Relaxed structures: F-43m InAs(110) on Fm-3m PbS(110)

1 cell of InAs(110) on 1 of PbS(110), with [1-10] along [1-10]; the film is strained by −2.4% and −2.4% in the plane and +2.0% along its normal. The learned potential PET-MAD placed the film on the substrate, for up to three pairs of terminations. DFT then relaxed up to 6 Å on each side of the interface, with the rest of the substrate held and the rest of the film rigid, and the same atoms of each slab alone.

The interface (11 As, 11 In, 11 Pb and 11 S atoms), relaxed in r2SCAN+rVV10:
44
Lattice="4.2033 0 0 0 5.9444 0 0 0 60.48" pbc="T T F"
Pb 0.002 0.223 7.524
S 4.201 2.885 7.599
S 2.102 0.034 9.374
Pb 2.099 3.016 9.442
Pb 4.202 0.081 11.744
S 0.002 2.871 11.772
S 2.102 0 13.767
Pb 2.102 2.972 13.767
Pb 0 0 15.869
S 0 2.972 15.869
S 2.102 0 17.971
Pb 2.102 2.972 17.971
Pb 0 0 20.072
S 0 2.972 20.072
S 2.102 0 22.174
Pb 2.102 2.972 22.174
Pb 4.202 5.926 24.24
S 0 3.006 24.287
S 2.101 0.008 26.369
Pb 2.1 2.948 26.432
Pb 4.202 5.881 28.381
S 4.203 3.117 28.477
As 2.101 0.69 30.65
In 4.203 2.275 30.906
In 2.101 5.368 32.914
As 4.203 3.831 32.987
As 2.1 0.819 35.142
In 4.202 2.348 35.149
As 4.202 3.796 37.334
In 2.1 5.329 37.335
As 2.1 0.823 39.53
In 4.202 2.356 39.53
As 4.202 3.796 41.726
In 2.1 5.329 41.726
As 2.1 0.823 43.921
In 4.202 2.356 43.921
As 4.202 3.796 46.117
In 2.1 5.329 46.117
As 2.102 0.79 48.336
In 0 2.331 48.274
As 4.203 3.8 50.462
In 2.102 5.34 50.593
In 4.201 1.905 52.223
As 2.1 0.591 52.97

The strained slab of F-43m InAs(110) alone (11 As and 11 In atoms), relaxed in r2SCAN+rVV10:
22
Lattice="4.2033 0 0 0 5.9444 0 0 0 35.84" pbc="T T F"
As 2.098 0.59 6.664
In 4.199 1.899 7.417
In 2.099 5.336 9.031
As 4.201 3.792 9.187
As 2.099 0.779 11.3
In 4.201 2.321 11.37
As 4.2 3.79 13.527
In 2.099 5.323 13.527
As 2.098 0.818 15.723
In 4.2 2.351 15.723
As 4.2 3.79 17.918
In 2.099 5.323 17.918
As 2.098 0.818 20.114
In 4.2 2.351 20.114
As 4.2 3.79 22.309
In 2.099 5.323 22.31
As 2.1 0.785 24.529
In 4.202 2.326 24.466
As 4.201 3.795 26.654
In 2.1 5.334 26.786
In 4.199 1.9 28.416
As 2.098 0.586 29.163
